Relaxed point defects in Al2SiO5 (P-1)

Each is one defect in a periodic cell, named by the atoms that it adds and removes. Nearby atoms may have rearranged, and its site needn't be the most stable one. Unless it was free, the lattice is the bulk crystal's, which may come from another functional.

One interstitial N atom (Al24NO60Si12, charge -3), loosely relaxed in r2SCAN:
97
Lattice="5.5683 -2.2045 -7.5353 6.9454 6.9929 -0.0011 4.2025 -4.787 7.5352" pbc="T T T"
O 6.447 -2.637 -6.383
O 7.685 1.708 -5.799
O 10.371 1.942 -5.499
Al 9.041 0.585 -5.266
Al 6.27 0.714 -5.311
Si 10.177 3.623 -5.209
O 7.52 -0.679 -5.145
O 4.979 -0.506 -4.755
Al 6.145 -2.065 -4.654
O 10.518 -0.493 -4.744
O 11.65 3.834 -4.217
O 7.741 -3.129 -4.108
O 9.162 3.815 -3.894
O 8.992 0.941 -3.406
O 6.37 1.004 -3.358
O 11.927 1.005 -3.329
Al 10.476 -0.162 -2.903
Al 4.945 -0.141 -2.917
O 6.173 -1.658 -2.811
Si 7.704 1.338 -2.49
Si 13.296 1.317 -2.497
O 3.64 -1.522 -2.35
O 9.209 -1.524 -2.351
Al 7.685 -2.698 -2.277
Al 11.812 4.054 -2.327
Al 10.5 -2.908 -2.236
Al 9.055 4.266 -2.205
O 13.262 2.917 -2.118
O 7.694 2.908 -1.987
O 9.051 -3.979 -1.774
O 4.834 3.014 -1.71
O 10.448 2.997 -1.66
O 2.249 0.448 -1.102
O 4.81 0.44 -1.148
O 10.378 0.406 -1.121
O 7.739 0.482 -1.121
O 13.421 0.5 -1.089
Al 3.597 -0.96 -0.613
Al 14.688 -0.956 -0.61
Si 9.066 -5.055 -0.524
O 10.657 -2.255 -0.525
O 7.595 -2.121 -0.517
O 13.175 -2.112 -0.526
Al 9.245 -1.026 -0.49
Si 4.819 1.945 -0.484
O 9.013 4.873 -0.455
O 4.997 -2.157 -0.42
Si 10.444 1.903 -0.443
O 6.398 4.826 -0.422
O 10.392 -4.871 0.387
O 7.789 -4.773 0.449
O 6.147 2.209 0.407
Si 6.321 -1.862 0.483
O 3.539 2.096 0.499
O 9.134 2.096 0.515
O 11.777 2.076 0.465
Si 7.701 5.075 0.501
Si 11.864 -1.815 0.611
Al 2.052 0.955 0.646
Al 7.514 0.989 0.591
Al 13.342 0.995 0.702
O 15.043 -0.315 1.027
O 3.382 -0.456 1.113
O 8.463 -0.458 1.059
O 6.122 -0.355 1.128
O 10.542 -0.914 1.323
N 12.797 -0.622 1.427
O 6.324 -2.92 1.742
O 7.696 4.003 1.747
O 3.493 -2.915 2.09
O 9.065 -2.886 2.06
Al 7.722 -4.14 2.266
Al 9.053 2.717 2.274
Al 11.889 2.895 2.252
Al 6.221 2.993 2.256
Si 9.19 -1.232 2.377
O 7.484 1.597 2.359
O 13.257 1.695 2.406
Si 3.462 -1.312 2.509
O 10.57 1.636 2.789
Al 11.764 -0.073 2.9
Al 6.273 0.155 2.898
O 4.798 -0.978 3.374
O 7.823 -0.863 3.392
O 10.335 -1.047 3.591
O 7.676 -3.822 4.136
O 8.995 3.115 4.091
O 5.022 -3.797 4.175
Al 10.547 2.011 4.615
O 6.205 0.564 4.707
O 11.779 0.555 4.777
Si 6.368 -3.479 5.034
Al 7.706 -0.511 5.246
O 9.225 0.692 5.18
O 6.344 -1.889 5.413
Al 10.478 -0.703 5.365
O 10.42 2.662 6.318

One interstitial N atom (Al24NO60Si12, charge -1), loosely relaxed in r2SCAN:
97
Lattice="5.5683 -2.2045 -7.5353 6.9454 6.9929 -0.0011 4.2025 -4.787 7.5352" pbc="T T T"
O 6.358 -2.626 -6.373
O 7.733 1.716 -5.807
O 10.43 1.899 -5.449
Al 9.068 0.511 -5.253
Al 6.282 0.72 -5.292
O 7.538 -0.676 -5.148
Si 10.408 3.486 -5.013
O 4.987 -0.524 -4.753
Al 6.242 -2.039 -4.614
O 11.766 3.806 -4.178
O 7.755 -3.118 -4.097
O 9.16 3.878 -4.048
O 9.005 0.929 -3.432
O 6.384 1.003 -3.363
O 11.951 0.994 -3.356
Al 10.513 -0.167 -2.916
Al 4.955 -0.144 -2.914
O 6.201 -1.65 -2.787
Si 7.726 1.324 -2.501
Si 13.296 1.312 -2.495
O 3.656 -1.539 -2.358
Al 7.71 -2.72 -2.263
O 9.242 -1.539 -2.346
Al 4.928 -2.906 -2.197
Al 10.509 -2.927 -2.239
Al 9.091 4.256 -2.225
O 13.277 2.903 -2.084
O 7.733 2.911 -2.039
O 9.065 -3.999 -1.748
O 4.877 3.004 -1.735
O 10.441 3.013 -1.708
O 4.811 0.437 -1.154
O 10.387 0.446 -1.193
O 2.248 0.443 -1.1
O 7.779 0.464 -1.124
O 13.392 0.46 -1.096
Al 3.596 -0.956 -0.608
Al 14.708 -0.951 -0.617
Si 9.051 -5.049 -0.483
O 10.642 -2.252 -0.474
O 7.601 -2.154 -0.53
O 13.259 -2.167 -0.513
Al 9.23 -0.969 -0.54
Si 4.844 1.94 -0.491
Si 10.419 1.92 -0.472
O 9.019 4.872 -0.455
O 5.012 -2.15 -0.401
O 6.38 4.851 -0.379
O 10.393 -4.851 0.407
O 6.171 2.194 0.406
O 11.749 2.172 0.426
O 7.763 -4.855 0.498
Si 11.961 -2.025 0.462
Si 6.358 -1.869 0.498
O 3.556 2.106 0.494
O 9.123 2.081 0.507
Si 7.718 5.065 0.51
Al 2.042 0.951 0.635
Al 7.531 0.961 0.598
Al 13.168 0.988 0.648
O 8.424 -0.572 1.052
O 3.345 -0.445 1.116
O 6.118 -0.365 1.138
O 14.464 -0.446 1.123
N 11.942 -0.473 1.199
O 10.462 -0.425 1.153
O 6.354 -2.955 1.751
O 7.713 3.99 1.754
O 3.49 -2.894 2.086
O 9.136 -2.851 2.061
Al 6.272 2.927 2.248
Al 7.724 -4.177 2.263
Al 4.923 -4.047 2.251
Al 9.071 2.718 2.278
Si 9.2 -1.194 2.402
O 7.523 1.558 2.365
O 13.148 1.602 2.402
Si 3.471 -1.301 2.511
O 4.978 1.668 2.791
O 10.584 1.685 2.826
Al 6.279 0.135 2.906
Al 11.87 0.17 2.996
O 4.812 -0.994 3.38
O 7.855 -0.87 3.404
O 10.433 -0.983 3.496
O 7.662 -3.852 4.113
O 9.011 3.126 4.114
O 5.017 -3.776 4.2
Al 10.534 2.063 4.649
O 6.233 0.541 4.733
O 11.822 0.578 4.813
Si 6.377 -3.479 5.04
Al 7.746 -0.536 5.215
O 9.253 0.685 5.178
Al 10.509 -0.704 5.335
O 6.375 -1.887 5.436
O 10.388 2.636 6.407

One interstitial N atom (Al24NO60Si12, charge +3), loosely relaxed in r2SCAN:
97
Lattice="5.5683 -2.2045 -7.5353 6.9454 6.9929 -0.0011 4.2025 -4.787 7.5352" pbc="T T T"
O 6.365 -2.6 -6.397
O 10.442 1.944 -5.42
Al 9.114 0.616 -5.294
O 7.537 -0.64 -5.047
Si 10.41 3.536 -5.003
Al 6.219 -2.07 -4.653
O 4.989 -0.505 -4.722
O 7.713 -3.155 -4.092
O 9.114 3.913 -4.075
O 11.757 3.876 -4.103
O 8.969 0.735 -3.454
O 11.959 1.064 -3.371
O 6.452 0.876 -3.315
Si 7.735 -0.214 -2.855
Al 4.814 -0.054 -2.926
Al 10.603 -0.06 -2.944
O 11.69 -1.614 -2.773
O 6.464 -1.488 -2.795
Si 13.295 1.329 -2.495
O 3.725 -1.479 -2.38
O 8.984 -1.472 -2.4
Al 10.488 -2.939 -2.261
Al 9.162 4.475 -2.325
Al 4.875 -2.941 -2.164
Al 7.692 -2.915 -2.205
O 7.702 2.739 -2.13
O 13.241 2.932 -2.041
N 6.925 1.897 -1.856
O 10.359 3.046 -1.76
O 9.082 -3.989 -1.716
O 7.709 0.314 -1.188
O 10.335 0.419 -1.172
O 4.786 0.486 -1.163
O 2.237 0.468 -1.103
O 13.368 0.484 -1.098
Al 3.602 -0.901 -0.594
Al 14.684 -0.902 -0.606
O 10.565 -2.157 -0.45
O 7.652 -2.145 -0.454
O 13.192 -2.08 -0.49
Al 9.193 -0.996 -0.539
Si 10.364 1.939 -0.523
Si 4.835 1.989 -0.491
O 9.008 4.918 -0.533
Si 9.06 -5.065 -0.448
O 5.028 -2.117 -0.445
O 6.367 4.864 -0.449
O 10.402 -4.834 0.443
O 9.048 2.11 0.424
O 6.186 2.176 0.402
O 11.7 2.171 0.379
O 7.755 -4.844 0.5
Si 6.341 -1.923 0.502
Si 11.899 -1.909 0.481
O 3.545 2.157 0.502
Si 7.709 5.096 0.453
Al 7.593 0.933 0.649
Al 2.068 0.973 0.641
Al 13.149 0.997 0.627
O 3.361 -0.409 1.126
O 6.359 -0.411 1.148
O 8.939 -0.423 1.134
O 14.516 -0.405 1.133
O 11.913 -0.409 1.151
O 6.303 -2.986 1.744
O 11.893 -2.985 1.729
O 7.704 4.028 1.7
O 3.466 -2.886 2.041
O 9.048 -2.869 2.112
Al 10.454 -4.034 2.165
Al 9.044 2.757 2.241
Al 11.817 2.939 2.216
Al 6.298 2.957 2.206
Al 7.655 -4.218 2.259
O 7.545 1.577 2.379
O 13.082 1.572 2.373
Si 3.434 -1.309 2.504
Si 9.001 -1.277 2.542
O 5.026 1.694 2.749
O 10.53 1.683 2.79
Al 6.204 0.195 2.901
Al 11.778 0.182 2.898
O 4.762 -0.954 3.385
O 10.352 -0.972 3.418
O 7.71 -0.872 3.446
O 7.595 -3.813 4.094
O 9.006 3.211 4.098
O 4.979 -3.765 4.184
Al 10.474 2.158 4.612
O 11.77 0.527 4.766
Si 6.318 -3.445 5.047
O 9.142 0.778 5.147
Al 7.636 -0.473 5.272
Al 10.35 -0.514 5.273
O 6.326 -1.858 5.475
O 9.033 -1.701 5.795
O 10.381 2.652 6.398

One interstitial N atom (Al24NO60Si12, charge -2, atomic moments summing to 0.8 μB), loosely relaxed in r2SCAN:
97
Lattice="5.5683 -2.2045 -7.5353 6.9454 6.9929 -0.0011 4.2025 -4.787 7.5352" pbc="T T T"
O 6.363 -2.628 -6.374
O 7.715 1.742 -5.806
O 10.428 1.908 -5.444
Al 9.058 0.543 -5.252
Al 6.283 0.721 -5.296
O 7.54 -0.669 -5.148
Si 10.431 3.505 -5.014
O 4.995 -0.535 -4.751
O 10.538 -0.51 -4.729
Al 6.229 -2.044 -4.615
O 11.781 3.794 -4.151
O 7.755 -3.126 -4.112
O 9.181 3.886 -4.048
O 9.005 0.935 -3.417
O 6.389 0.996 -3.352
O 11.959 0.986 -3.354
Al 10.502 -0.168 -2.894
Al 4.958 -0.148 -2.914
O 6.214 -1.646 -2.796
Si 7.726 1.319 -2.485
Si 13.313 1.307 -2.506
Al 7.725 -2.73 -2.296
O 3.68 -1.538 -2.337
O 9.249 -1.536 -2.343
Al 10.516 -2.922 -2.226
Al 9.102 4.269 -2.243
Al 4.961 -2.897 -2.144
O 13.292 2.894 -2.102
O 7.739 2.907 -2.036
O 9.09 -4.017 -1.775
O 4.873 3.015 -1.731
O 10.454 3.02 -1.683
O 10.394 0.435 -1.174
O 4.814 0.459 -1.162
O 2.256 0.446 -1.099
O 7.772 0.456 -1.103
O 13.431 0.472 -1.106
O 7.609 -2.227 -0.603
Al 3.646 -0.959 -0.585
Al 14.72 -0.953 -0.614
Si 9.069 -5.054 -0.502
O 10.656 -2.26 -0.48
O 13.252 -2.149 -0.507
Al 9.213 -1.021 -0.475
Si 10.428 1.906 -0.46
Si 4.837 1.955 -0.488
O 9.031 4.875 -0.464
O 5.094 -2.099 -0.381
O 6.402 4.846 -0.404
O 10.401 -4.856 0.402
O 6.166 2.231 0.403
O 11.763 2.184 0.423
O 7.788 -4.84 0.479
Si 11.941 -1.938 0.488
Si 6.487 -1.757 0.544
O 9.117 2.042 0.513
O 3.556 2.112 0.502
Si 7.728 5.067 0.499
Al 2.047 0.949 0.636
Al 7.464 0.946 0.608
Al 13.224 1.019 0.643
O 8.044 -0.814 1.045
O 3.32 -0.447 1.119
O 14.634 -0.425 1.123
O 5.933 -0.26 1.149
O 10.098 -0.537 1.178
N 12.191 -0.441 1.193
O 7.722 3.986 1.744
O 6.375 -2.91 1.76
O 3.499 -2.897 2.075
O 9.105 -2.896 2.087
Al 4.954 -4.032 2.231
Al 7.722 -4.171 2.264
Al 9.082 2.705 2.265
Al 6.273 2.938 2.256
Si 9.132 -1.231 2.385
O 7.521 1.548 2.358
O 13.189 1.649 2.387
Si 3.476 -1.305 2.504
O 10.597 1.683 2.805
Al 11.796 0.111 2.925
Al 6.235 0.153 2.914
O 4.797 -0.99 3.396
O 7.833 -0.854 3.423
O 10.394 -1.022 3.497
O 7.673 -3.853 4.124
O 9.021 3.117 4.094
O 5.031 -3.777 4.192
Al 10.557 2.052 4.631
O 6.227 0.552 4.737
O 11.818 0.563 4.774
Si 6.385 -3.478 5.041
Al 7.741 -0.52 5.234
O 9.258 0.688 5.175
Al 10.51 -0.71 5.315
O 6.379 -1.885 5.435
O 10.415 2.633 6.385

One interstitial N atom (Al24NO60Si12, charge +2, atomic moments summing to 0.8 μB), loosely relaxed in r2SCAN:
97
Lattice="5.5683 -2.2045 -7.5353 6.9454 6.9929 -0.0011 4.2025 -4.787 7.5352" pbc="T T T"
O 6.353 -2.609 -6.413
O 10.427 1.929 -5.407
Al 9.074 0.575 -5.286
Al 6.246 0.743 -5.333
O 7.513 -0.656 -5.135
Si 10.427 3.527 -5.004
Al 6.242 -2.043 -4.666
O 4.966 -0.516 -4.723
O 7.711 -3.145 -4.104
O 9.134 3.907 -4.077
O 11.778 3.884 -4.116
O 8.93 0.686 -3.445
O 11.949 1.046 -3.376
O 6.427 0.913 -3.32
Al 10.58 -0.086 -2.936
Al 4.813 -0.009 -2.939
O 11.687 -1.619 -2.779
O 6.478 -1.467 -2.781
Si 7.657 -0.082 -2.69
Si 13.284 1.331 -2.503
O 3.729 -1.465 -2.385
O 9.026 -1.502 -2.377
Al 10.447 -2.912 -2.258
Al 9.178 4.443 -2.318
Al 4.923 -2.896 -2.173
Al 7.712 -2.894 -2.214
O 13.262 2.939 -2.068
N 7.07 2.513 -2.02
O 8.243 2.618 -2.013
O 9.069 -4.013 -1.735
O 10.485 3.067 -1.728
O 10.362 0.432 -1.176
O 4.786 0.491 -1.17
O 7.769 0.219 -1.075
O 2.23 0.471 -1.112
O 13.361 0.49 -1.101
Al 3.604 -0.899 -0.602
Al 14.673 -0.916 -0.611
Si 9.041 -5.07 -0.458
O 13.163 -2.066 -0.486
Al 9.144 -0.991 -0.542
Si 10.406 1.942 -0.517
Si 4.807 1.994 -0.508
O 9.008 4.914 -0.533
O 7.651 -2.227 -0.43
O 5.04 -2.099 -0.445
O 10.547 -2.146 -0.432
O 6.346 4.853 -0.445
O 6.184 2.185 0.343
O 10.375 -4.824 0.428
O 9.088 2.114 0.437
O 11.726 2.163 0.41
Si 7.698 5.09 0.442
O 7.742 -4.864 0.502
Si 6.349 -1.936 0.508
Si 11.878 -1.908 0.495
O 3.533 2.15 0.501
Al 7.591 0.938 0.598
Al 2.041 0.978 0.622
Al 13.153 0.981 0.639
O 3.357 -0.419 1.114
O 6.358 -0.423 1.15
O 8.939 -0.434 1.147
O 14.515 -0.42 1.129
O 11.914 -0.411 1.167
O 11.881 -2.986 1.74
O 7.694 4.019 1.69
O 6.292 -2.994 1.757
O 3.462 -2.893 2.049
O 9.029 -2.882 2.115
Al 9.039 2.746 2.234
Al 6.283 2.947 2.191
Al 11.814 2.924 2.227
Al 7.649 -4.229 2.257
O 7.529 1.572 2.345
O 13.085 1.558 2.391
Si 3.431 -1.309 2.495
Si 8.982 -1.289 2.537
O 5.012 1.686 2.741
O 10.525 1.668 2.795
Al 6.201 0.187 2.89
Al 11.772 0.167 2.914
O 4.759 -0.958 3.373
O 10.334 -0.978 3.399
O 7.695 -0.878 3.446
O 7.574 -3.799 4.091
O 8.992 3.187 4.091
O 4.962 -3.79 4.187
Al 10.461 2.12 4.615
O 11.752 0.474 4.775
Si 6.296 -3.437 5.042
O 9.125 0.762 5.146
Al 10.291 -0.58 5.26
Al 7.597 -0.481 5.281
O 6.27 -1.853 5.469
O 8.914 -1.702 5.8
O 10.368 2.639 6.394

One interstitial N atom (Al56NO140Si28, charge +1), loosely relaxed in r2SCAN:
225
Lattice="9.7746 -4.7865 7.5348 11.1404 -2.2041 -7.5357 6.9491 9.1979 7.5338" pbc="T T T"
O 11.916 -2.626 -6.383
O 13.09 -0.651 -5.165
O 10.537 -0.551 -4.763
Al 11.787 -2.05 -4.624
O 13.296 -3.122 -4.111
O 14.539 0.899 -3.408
O 11.919 0.995 -3.361
Al 10.507 -0.169 -2.922
Al 16.046 -0.158 -2.899
O 11.751 -1.669 -2.784
Si 13.26 1.31 -2.494
O 9.206 -1.576 -2.385
O 14.766 -1.55 -2.384
Al 13.242 -2.743 -2.275
Al 10.465 -2.944 -2.24
Al 16.039 -2.913 -2.244
O 17.456 -4.079 -2.091
O 13.247 2.907 -2.074
O 14.61 -3.985 -1.747
O 15.975 3.015 -1.736
O 4.724 0.434 -1.177
O 10.388 0.412 -1.154
O 7.861 0.39 -1.129
O 13.354 0.444 -1.103
O 15.925 0.43 -1.146
Al 3.532 -0.953 -0.633
Al 9.144 -0.992 -0.644
Al 14.685 -0.957 -0.64
O 7.616 -2.133 -0.486
O 13.183 -2.124 -0.495
O 18.751 -2.114 -0.499
Si 10.42 1.92 -0.498
Si 15.97 1.938 -0.488
O 14.548 4.882 -0.479
O 10.555 -2.173 -0.41
O 16.121 -2.144 -0.414
O 17.493 4.846 -0.398
O 6.398 2.019 -0.124
O 15.931 -4.833 0.402
O 11.747 2.157 0.405
O 17.309 2.158 0.406
O 18.873 -4.864 0.486
Si 6.318 -1.913 0.48
Si 11.89 -1.934 0.483
Si 17.458 -1.927 0.482
O 9.132 2.13 0.491
O 14.68 2.126 0.496
Si 13.255 5.068 0.499
Si 18.832 5.066 0.493
Al 7.716 0.896 0.628
Al 2.009 0.955 0.623
Al 13.171 0.965 0.624
Al 18.745 0.969 0.635
O 3.344 -0.437 1.098
O 6.373 -0.388 1.12
O 8.959 -0.45 1.1
O 11.923 -0.427 1.144
O 14.487 -0.434 1.085
O 17.505 -0.417 1.137
O 20.076 -0.435 1.105
O 15.865 6.556 1.108
O 11.877 -3.006 1.733
O 17.449 -2.997 1.735
O 13.261 3.993 1.748
O 18.822 3.994 1.745
O 7.786 4.061 1.895
O 9.027 -2.895 2.07
O 14.594 -2.903 2.065
O 20.177 -2.894 2.071
O 10.42 4.096 2.085
O 15.974 4.092 2.085
Al 16.021 -4.072 2.224
Al 21.591 -4.072 2.229
Al 11.832 2.925 2.229
Al 17.393 2.927 2.231
Al 13.235 -4.257 2.265
Al 18.816 -4.253 2.261
O 7.46 1.622 2.291
Al 9.068 2.735 2.291
Al 14.62 2.738 2.276
Al 3.461 2.757 2.28
Al 20.189 2.754 2.27
O 17.289 -5.44 2.374
O 13.091 1.551 2.376
O 18.664 1.558 2.382
Al 6.259 3.087 2.412
Si 3.437 -1.294 2.492
Si 9.02 -1.308 2.505
Si 14.563 -1.31 2.46
Si 20.16 -1.302 2.495
Si 10.394 5.69 2.513
Si 15.957 5.689 2.499
O 14.73 -5.33 2.777
O 4.987 1.725 2.757
O 10.536 1.659 2.786
O 16.112 1.654 2.794
O 21.679 1.676 2.783
Al 6.205 0.2 2.885
Al 11.787 0.16 2.901
Al 17.385 0.174 2.886
Al 13.17 7.155 2.914
O 4.791 -0.96 3.334
O 15.934 -0.99 3.285
O 10.366 -0.99 3.36
O 21.502 -0.98 3.36
O 7.732 -0.873 3.403
O 13.301 -0.903 3.406
O 18.874 -0.907 3.416
O 11.741 6.007 3.362
O 17.309 5.99 3.354
O 9.102 6.085 3.426
O 14.673 6.069 3.428
O 13.166 -3.875 4.095
O 18.775 -3.89 4.095
O 8.992 3.112 4.128
O 14.562 3.098 4.13
O 20.134 3.123 4.11
O 10.537 -3.789 4.165
O 16.126 -3.808 4.184
O 6.362 3.215 4.247
O 11.927 3.194 4.175
O 17.5 3.18 4.195
O 23.068 3.213 4.177
Al 14.681 -4.951 4.614
Al 10.504 2.047 4.635
Al 16.085 2.033 4.638
Al 21.642 2.059 4.627
O 6.179 0.567 4.735
O 11.758 0.545 4.751
O 17.3 0.508 4.769
O 22.874 0.568 4.773
O 13.128 7.536 4.755
Si 11.883 -3.489 5.025
Si 17.492 -3.521 5.023
Si 13.269 3.521 5.027
Si 18.853 3.504 5.04
Si 24.418 3.522 5.034
Al 16.018 -0.811 5.116
Si 7.731 3.525 5.074
Al 13.221 -0.544 5.241
O 14.818 0.619 5.219
O 9.204 0.662 5.16
O 20.323 0.654 5.167
O 10.565 7.646 5.154
Al 10.459 -0.717 5.306
Al 21.604 -0.708 5.307
Al 18.819 -0.551 5.254
Al 7.67 -0.52 5.253
Al 24.379 -0.509 5.286
Al 6.268 6.295 5.324
Al 11.837 6.282 5.308
Al 9.049 6.47 5.266
Al 14.623 6.451 5.264
O 17.47 -1.907 5.383
O 11.876 -1.892 5.452
O 7.695 5.118 5.472
O 13.257 5.105 5.463
O 18.833 5.094 5.461
O 14.557 -1.806 5.649
O 9.028 -1.778 5.789
O 20.179 -1.787 5.794
O 10.408 5.211 5.795
O 15.981 5.169 5.79
O 11.958 -4.348 6.421
O 7.807 2.649 6.449
O 10.372 2.634 6.393
O 15.931 2.56 6.427
O 18.932 2.634 6.432
O 21.502 2.634 6.387
O 13.34 2.657 6.431
O 24.505 2.659 6.428
Si 14.533 -2.81 6.949
Al 9.123 1.246 6.913
Al 14.572 1.295 6.886
Al 20.274 1.252 6.906
Al 25.839 1.258 6.913
Si 9.026 -2.848 7.043
O 13.176 0.069 7.046
Si 10.399 4.144 7.047
Si 15.972 4.108 7.048
Si 21.546 4.143 7.04
O 8.982 7.076 7.049
O 10.553 0.057 7.129
O 18.74 0.072 7.05
O 21.69 0.055 7.142
O 11.928 7.064 7.125
O 16.147 -0.326 7.33
O 10.363 -2.627 7.937
O 17.306 4.342 7.937
O 11.734 4.377 7.941
O 13.304 -2.693 8.015
N 15.615 -1.574 8.012
Si 11.879 0.281 8.033
O 9.108 4.335 8.028
O 14.677 4.32 8.019
O 20.251 4.326 8.019
Si 17.569 0.251 8.137
Al 13.148 3.197 8.172
Al 18.746 3.171 8.154
Al 24.311 3.172 8.16
O 14.497 1.757 8.632
O 20.047 1.751 8.642
O 11.933 1.79 8.689
O 17.464 1.778 8.673
O 23.067 1.789 8.688
O 11.879 -0.793 9.276
O 13.257 6.221 9.271
O 10.408 6.31 9.61
O 14.53 -0.608 9.813
Al 14.611 4.959 9.803
Al 17.395 5.131 9.762
Al 11.827 5.15 9.77
O 18.656 3.748 9.902
O 13.09 3.778 9.912
Si 14.56 0.984 10.083
O 16.103 3.876 10.311
Al 11.773 2.391 10.458
Al 17.368 2.387 10.463
O 15.936 1.258 10.907
O 13.278 1.375 10.99
O 14.561 5.341 11.639
Al 16.063 4.262 12.159
O 17.332 2.767 12.299
O 14.771 2.877 12.705
O 15.934 4.844 13.919
